Relaxed crystal structures

RbNbS3 (Cmc21), relaxed in r2SCAN:
{"group": "Cmc2_1", "cell": {"a": 7.225, "b": 12.833, "c": 6.326}, "sites": [["Rb", "4a", 0, 0.1863, 0], ["Nb", "4a", 0, 0.4547, 0.3929], ["S", "4a", 0, 0.29, 0.4974], ["S", "8b", 0.2286, 0.4609, 0.1016]]}

PdSiS3 (C2/m), relaxed in r2SCAN:
{"group": "C2/m", "cell": {"a": 14.468, "b": 3.41, "c": 9.357, "beta": 105.89}, "sites": [["Pd", "4i", 0.1065, 0, 0.4694], ["Si", "4i", 0.4167, 0, 0.2074], ["S", "4i", 0.1244, 0, 0.9376], ["S", "4i", 0.3308, 0, 0.3607], ["S", "4i", 0.4304, 0, 0.7078]]}

PdSiS3 (C2/m), relaxed in r2SCAN:
{"group": "C2/m", "cell": {"a": 15.039, "b": 6.451, "c": 6.026, "beta": 119.11}, "sites": [["Pd", "4e", 0.25, 0.25, 0], ["Si", "4i", 0.0931, 0, 0.0014], ["S", "4i", 0.2496, 0, 0.2903], ["S", "4i", 0.1367, 0, 0.7124], ["S", "4g", 0, 0.2491, 0]]}
